Relaxed point defects in Al2InAs2Sb (Cmc21)

Each is one defect in a periodic cell, named by the atoms that it adds and removes. Nearby atoms may have rearranged, and its site needn't be the most stable one. Unless it was free, the lattice is the bulk crystal's, which may come from another functional.

In in place of one Sb atom (Al16As16In9Sb7, charge -2), relaxed in r2SCAN+rVV10:
48
Lattice="0 7.246 -6.8783 0 7.246 6.8783 12.644 0 0" pbc="T T T"
As 4.054 6.122 -4.386
As 8.594 6.12 -4.388
As 2.271 9.739 -4.436
As 10.384 9.737 -4.437
Sb 0.005 5.908 -4.267
Sb 6.326 9.494 -4.221
In 6.323 4.996 -3.598
Al 2.243 4.748 -3.411
Al 10.409 4.75 -3.409
Al 4.041 8.387 -3.426
Al 8.612 8.388 -3.43
In 0.003 8.653 -3.435
As 4.037 8.375 -0.951
As 8.613 8.38 -0.954
As 2.315 12.002 -0.956
As 10.344 12.004 -0.959
As 4.097 1.117 -0.949
As 8.551 1.118 -0.949
As 2.261 4.714 -0.948
As 10.397 4.716 -0.945
Sb 0.004 1.334 -0.821
Sb 6.327 5.028 -0.793
Sb 6.331 12.193 -0.786
In 0.001 8.701 -0.717
In 0.007 6.022 -0.246
In 6.325 9.426 -0.202
In 0.007 13.074 -0.188
In 6.322 2.298 -0.147
Al 2.273 2.473 -0.01
Al 10.379 2.473 -0.012
Al 4.033 6.117 -0.006
Al 8.623 6.118 -0.009
Al 2.217 9.731 0.019
Al 10.43 9.737 0.02
Al 4.089 13.363 0.013
Al 8.573 13.362 0.013
As 4.058 6.126 2.48
As 8.593 6.124 2.477
As 2.287 9.746 2.51
As 10.361 9.749 2.512
Sb 0.006 5.834 2.604
Sb 6.327 9.506 2.619
In 0.001 8.58 3.237
In 6.325 4.995 3.281
Al 2.262 4.733 3.446
Al 10.392 4.731 3.442
Al 4.076 8.381 3.459
Al 8.576 8.381 3.459

In in place of one Sb atom (Al16As16In9Sb7, charge -1, atomic moments summing to 0.5 μB), relaxed in r2SCAN+rVV10:
48
Lattice="0 7.246 -6.8783 0 7.246 6.8783 12.644 0 0" pbc="T T T"
As 10.323 9.765 -4.452
As 4.067 6.12 -4.375
As 8.599 6.115 -4.399
As 2.212 9.714 -4.365
Sb 0.019 5.894 -4.254
Sb 6.297 9.497 -4.234
In 6.332 4.989 -3.598
In 12.525 8.626 -3.505
Al 10.416 4.741 -3.439
Al 2.269 4.758 -3.383
Al 4.03 8.377 -3.408
Al 8.574 8.379 -3.445
As 8.552 1.128 -0.977
As 10.423 4.731 -0.973
As 8.62 8.369 -0.972
As 10.349 12.049 -0.984
As 4.082 1.112 -0.927
As 2.298 4.696 -0.919
As 4.04 8.375 -0.93
As 2.305 11.987 -0.94
Sb 12.641 1.349 -0.814
Sb 6.34 5.022 -0.797
Sb 6.325 12.204 -0.797
In 0.043 8.663 -0.73
In 0.06 5.97 -0.253
In 6.32 2.292 -0.159
In 6.334 9.455 -0.18
In 0.015 13.103 -0.182
Al 10.396 9.799 -0.051
Al 2.258 2.454 0.036
Al 10.372 2.484 -0.03
Al 4.059 6.114 0.019
Al 8.634 6.106 -0.018
Al 4.083 13.358 0.029
Al 8.559 13.383 0.007
Al 2.258 9.743 0.086
As 10.4 9.739 2.447
As 4.059 6.113 2.497
As 8.587 6.13 2.461
Sb 0.013 5.846 2.598
Sb 6.325 9.498 2.63
As 2.301 9.754 2.55
In 6.331 4.99 3.277
In 0.021 8.581 3.254
Al 10.385 4.758 3.422
Al 8.593 8.384 3.428
Al 2.257 4.731 3.465
Al 4.08 8.362 3.483

Sb in place of one In atom (Al32As32In15Sb17, charge +2), relaxed in r2SCAN+rVV10:
96
Lattice="0 14.4921 0 -12.644 7.246 0 0 7.246 13.7566" pbc="T T T"
Al -8.577 6.087 0.005
Al -4.065 6.094 0.005
Al -2.261 9.71 0.015
Al -8.582 13.34 0.006
Al -4.069 13.334 0.005
Al -10.386 16.957 0.014
As -4.05 6.121 2.483
As -10.376 9.747 2.502
As -2.25 9.76 2.491
As -8.593 13.366 2.484
As -4.077 13.363 2.482
As -10.391 17.008 2.49
As -2.267 16.994 2.502
As -8.563 20.608 2.483
Sb -6.343 9.516 2.633
Sb -12.641 13.155 2.631
Sb -6.299 16.764 2.634
Sb -12.642 20.328 2.604
In -6.338 12.246 3.303
In -12.641 15.876 3.313
In -6.301 19.494 3.305
Sb -12.642 23.093 3.317
Al -2.234 4.81 3.491
Al -8.555 8.337 3.495
Al -4.066 8.39 3.46
Al -2.317 12.004 3.485
Al -10.406 12.056 3.492
Al -8.573 15.636 3.46
Al -4.085 15.584 3.494
Al -10.321 19.25 3.485
As -2.254 4.74 5.946
As -8.567 8.339 5.95
As -4.064 8.344 5.927
As -10.391 11.987 5.947
As -2.282 11.961 5.942
As -8.58 15.588 5.928
As -4.078 15.587 5.949
As -10.362 19.208 5.943
Sb -0.001 8.581 6.105
Sb -6.324 12.201 6.098
Sb -6.321 19.447 6.1
Sb 0 15.787 6.155
In -6.307 9.475 6.747
In -0.001 13.002 6.738
In -6.339 16.721 6.748
In -0.001 5.861 6.762
Al -4.071 6.095 6.907
Al -10.335 9.736 6.891
Al -2.268 9.695 6.902
Al -8.574 13.34 6.907
Al -4.073 13.332 6.92
Al -10.378 16.942 6.901
Al -2.311 16.982 6.89
Al -8.572 20.578 6.922
As -2.263 9.748 9.373
As -8.58 13.373 9.375
As -4.064 13.368 9.382
As -10.377 16.994 9.372
As -2.251 16.99 9.357
As -8.576 20.613 9.384
As -4.06 20.62 9.374
As -10.388 24.237 9.357
Sb -6.32 9.518 9.541
Sb -6.319 16.765 9.542
Sb -12.64 20.405 9.536
Sb -12.642 13.142 9.551
In -12.641 15.877 10.138
In -6.324 12.247 10.168
In -6.314 19.493 10.169
In -12.641 23.131 10.183
Al -4.061 8.384 10.335
Al -10.378 12.007 10.323
Al -2.26 12.006 10.326
Al -8.578 15.63 10.336
Al -4.06 15.629 10.328
Al -10.379 19.251 10.328
Al -2.261 19.253 10.323
Al -8.579 22.875 10.328
As -2.259 11.975 12.807
As -8.579 15.593 12.814
As -4.058 15.6 12.804
As -10.387 19.221 12.808
As -2.271 19.211 12.804
As -8.588 22.844 12.804
As -4.067 22.84 12.813
As -10.375 26.458 12.804
Sb -0.001 8.582 12.95
Sb -6.32 12.205 12.965
Sb -0.001 15.826 12.972
Sb -6.325 19.452 12.965
In -0.002 20.343 13.513
In -0.002 13.097 13.587
In -6.319 16.723 13.588
In -6.329 23.968 13.589
Al -2.253 9.706 13.725
Al -10.395 16.951 13.725

One interstitial Al atom (Al33As32In16Sb16, charge +2, atomic moments summing to 0.5 μB), loosely relaxed in r2SCAN+rVV10:
97
Lattice="0 14.4921 0 -12.644 7.246 0 0 7.246 13.7566" pbc="T T T"
Al -8.571 6.095 0.011
Al -4.081 6.121 0.022
Al -2.288 9.745 0.015
Al -4.075 13.342 0.01
Al -8.566 13.366 0.023
Al -10.36 16.991 0.015
Al -0.002 3.404 1.41
As -4.08 6.142 2.491
As -10.421 9.776 2.477
As -2.3 9.755 2.486
As -8.562 13.387 2.492
As -4.053 13.376 2.477
As -10.343 16.999 2.486
As -2.22 17.02 2.477
As -8.588 20.62 2.48
Sb -6.349 9.544 2.641
Sb 0 13.039 2.622
Sb -6.298 16.787 2.639
Sb -0.002 5.955 2.658
In -6.31 12.268 3.302
In -12.643 16.032 3.322
In -6.329 19.512 3.302
Al -2.289 4.817 3.492
Al -8.559 8.357 3.474
Al -4.095 8.393 3.467
Al -2.287 12.001 3.471
Al -10.354 12.064 3.492
Al -8.549 15.638 3.469
Al -4.084 15.604 3.473
Al -10.355 19.245 3.47
In -12.64 22.914 3.462
As -2.255 4.762 5.947
As -8.587 8.379 5.931
As -4.07 8.376 5.929
As -10.39 12.01 5.947
As -2.263 12.001 5.935
As -8.576 15.621 5.931
As -4.059 15.627 5.93
As -10.382 19.248 5.934
Sb -0.001 8.605 6.107
Sb -6.317 12.234 6.089
Sb -6.328 19.48 6.089
Sb 0.001 15.841 6.206
In -6.324 9.505 6.721
In -6.324 16.75 6.722
In -0.002 5.881 6.76
In -0.001 13.082 6.758
Al -4.076 6.122 6.892
Al -2.276 9.742 6.889
Al -10.361 9.755 6.907
Al -8.571 13.367 6.893
Al -4.062 13.366 6.898
Al -10.372 16.989 6.888
Al -2.284 17 6.908
Al -8.585 20.611 6.898
As -2.276 9.786 9.367
As -8.578 13.395 9.36
As -4.06 13.412 9.367
As -10.367 17.033 9.366
As -2.26 17.028 9.373
As -4.065 20.641 9.358
As -8.582 20.657 9.368
As -10.383 24.275 9.372
Sb -6.328 9.557 9.518
Sb -6.317 16.801 9.518
Sb -0.002 5.939 9.567
Sb 0 13.17 9.55
In -12.642 15.943 10.111
In -6.316 12.283 10.156
In -6.325 19.529 10.157
In -12.642 23.154 10.154
Al -4.078 8.405 10.303
Al -10.373 12.042 10.33
Al -2.268 12.046 10.321
Al -8.566 15.651 10.304
Al -4.066 15.667 10.33
Al -10.375 19.293 10.322
Al -2.271 19.286 10.33
Al -8.578 22.913 10.33
As -2.27 12.01 12.811
As -8.534 15.587 12.78
As -4.059 15.614 12.802
As -2.27 19.245 12.803
As -10.377 19.257 12.812
As -4.113 22.834 12.779
As -8.589 22.858 12.802
As -10.374 26.491 12.803
Sb -0.001 8.6 12.963
Sb -6.318 12.223 12.956
Sb -0.002 15.93 12.959
Sb -6.327 19.47 12.957
In -0.003 13.214 13.517
In -6.302 16.747 13.6
In -0.001 20.333 13.588
In -6.347 23.992 13.599
Al -2.343 9.717 13.69
Al -10.304 16.964 13.691

Sb in place of one Al atom (Al31As32In16Sb17, charge +2), relaxed in r2SCAN+rVV10:
96
Lattice="0 14.4921 0 -12.644 7.246 0 0 7.246 13.7566" pbc="T T T"
Al -4.084 6.109 0.031
Sb -10.406 9.712 0.009
Al -2.258 9.722 0.027
Al -4.066 13.35 0.033
Al -10.378 16.948 0.034
Al -2.318 2.522 0.057
Al -8.599 6.019 0.062
Al -8.535 13.374 0.05
As -4.067 6.134 2.496
As -2.271 9.75 2.496
As -8.568 13.381 2.504
As -4.063 13.379 2.497
As -10.392 16.998 2.501
As -2.295 17.016 2.51
As -8.584 20.599 2.512
Sb -6.334 16.766 2.647
Sb -0.023 5.913 2.674
Sb -6.318 9.535 2.667
As -10.429 9.733 2.652
Sb -0.004 13.12 2.672
In -0.01 8.649 3.304
In -6.312 12.262 3.318
In -0.101 15.827 3.33
In -6.308 19.488 3.306
Al -2.277 4.778 3.482
Al -8.53 8.348 3.476
Al -4.063 8.385 3.466
Al -2.278 12.002 3.464
Al -10.394 12.085 3.471
Al -8.588 15.646 3.465
Al -4.089 15.631 3.467
Al -10.385 19.245 3.481
As -2.27 4.734 5.944
As -8.579 8.358 5.937
As -4.067 8.354 5.933
As -10.394 11.98 5.933
As -2.269 11.98 5.931
As -8.581 15.601 5.933
As -4.066 15.603 5.934
As -10.393 19.227 5.945
Sb -0.009 8.585 6.099
Sb -6.324 12.208 6.107
Sb -0.005 15.829 6.115
Sb -6.324 19.453 6.1
In -0.014 5.855 6.726
In -6.317 9.48 6.733
In -0.014 13.093 6.727
In -6.324 16.723 6.726
Al -4.07 6.1 6.897
Al -10.384 9.72 6.886
Al -2.271 9.722 6.884
Al -8.585 13.342 6.882
Al -4.066 13.346 6.892
Al -10.388 16.961 6.873
Al -2.272 16.968 6.896
Al -8.582 20.585 6.885
As -2.281 9.763 9.361
As -8.583 13.361 9.358
As -4.061 13.382 9.364
As -10.382 17.002 9.362
As -2.265 17.002 9.369
As -8.571 20.634 9.358
As -4.062 20.627 9.369
As -10.384 24.247 9.358
Sb -0.004 5.88 9.528
Sb -6.322 9.521 9.529
Sb -0.016 13.163 9.53
Sb -6.31 16.776 9.528
In -0.01 8.626 10.046
In -6.315 12.252 10.146
In -6.318 19.505 10.148
In -0.001 15.893 10.155
Al -10.39 19.275 10.249
Al -4.067 8.388 10.33
Al -10.383 12.008 10.321
Al -2.267 12.018 10.323
Al -8.571 15.63 10.255
Al -4.058 15.634 10.329
Al -2.272 19.258 10.33
Al -8.582 22.89 10.324
As -2.297 11.986 12.798
As -8.455 15.517 12.768
As -4.044 15.6 12.803
As -2.28 19.226 12.807
As -10.427 19.381 12.764
As -8.581 22.85 12.799
As -4.047 22.846 12.806
As -10.385 26.444 12.799
Sb -0.142 8.492 12.881
Sb -6.328 12.226 12.95
Sb -6.32 19.473 12.949
Sb -12.64 23.105 12.955
In -0.102 13.156 13.646
In -6.246 16.771 13.64
In -6.319 23.976 13.605
In -12.642 27.494 13.646

Al in place of one Sb atom (Al33As32In16Sb15, charge -2), loosely relaxed in r2SCAN+rVV10:
96
Lattice="0 14.4921 0 -12.644 7.246 0 0 7.246 13.7566" pbc="T T T"
Al -2.266 2.494 0.028
Al -8.586 6.112 0.031
Al -4.061 6.103 0.026
Al -10.381 9.742 0.027
Al -2.253 9.735 0.017
Al -8.586 13.349 0.028
Al -4.062 13.359 0.029
Al -10.396 16.981 0.016
As -4.06 6.146 2.498
As -10.396 9.758 2.476
As -2.256 9.77 2.492
As -8.581 13.392 2.5
As -4.056 13.394 2.502
As -10.387 17.017 2.49
As -2.246 17.004 2.477
As -8.587 20.638 2.504
Sb 0.001 5.902 2.655
Sb -6.319 9.536 2.66
Sb -0.002 13.226 2.688
Sb -6.325 16.781 2.659
In -6.314 12.273 3.303
In -12.642 15.882 3.296
In -6.325 19.518 3.302
Al -2.266 4.756 3.461
Al -8.596 8.42 3.46
Al -4.055 8.407 3.46
Al -10.376 12.002 3.46
Al -2.236 12.032 3.472
Al -8.588 15.653 3.461
Al -4.046 15.667 3.458
Al -10.409 19.279 3.47
In -12.642 23.197 3.572
As -2.279 4.733 5.934
As -8.569 8.389 5.933
As -4.049 8.373 5.934
As -10.365 11.981 5.933
As -2.239 11.987 5.938
As -8.597 15.618 5.935
As -4.077 15.637 5.931
As -10.408 19.237 5.937
Sb -0.002 8.59 6.099
Sb -6.318 12.231 6.106
Sb -6.329 19.477 6.104
Al -0.001 15.918 6.18
In -0.003 13.351 6.599
In -0.001 5.835 6.701
In -6.318 9.487 6.713
In -6.33 16.734 6.713
Al -4.055 6.111 6.878
Al -10.474 9.678 6.874
Al -2.256 9.748 6.888
Al -8.592 13.357 6.88
Al -4.04 13.365 6.866
Al -2.173 16.922 6.875
Al -10.391 16.996 6.886
Al -8.607 20.61 6.868
As -2.26 9.766 9.371
As -8.581 13.388 9.365
As -4.054 13.396 9.359
As -10.382 17.014 9.368
As -2.278 17.019 9.383
As -8.589 20.641 9.361
As -4.061 20.634 9.363
As -10.365 24.266 9.382
Sb 0.001 5.901 9.517
Sb -6.319 9.531 9.526
Sb -0.001 13.137 9.459
Sb -6.323 16.778 9.526
In -12.642 23.116 10.116
In -6.312 12.269 10.161
In -12.641 15.879 10.173
In -6.328 19.515 10.162
Al -4.06 8.4 10.33
Al -10.38 12.017 10.341
Al -2.236 12.039 10.323
Al -8.581 15.648 10.33
Al -4.056 15.654 10.344
Al -10.408 19.286 10.323
Al -2.262 19.263 10.341
Al -8.586 22.901 10.344
As -2.26 11.994 12.803
As -8.585 15.613 12.807
As -4.065 15.612 12.823
As -10.385 19.242 12.802
As -2.261 19.246 12.816
As -8.581 22.857 12.824
As -4.061 22.861 12.806
As -10.385 26.493 12.815
Sb -0.002 15.855 12.94
Sb -0.001 8.603 12.969
Sb -6.325 12.226 12.969
Sb -6.322 19.472 12.97
In -0.002 13.127 13.609
In -6.327 16.738 13.618
In -6.321 23.984 13.618
In -0.002 20.36 13.653
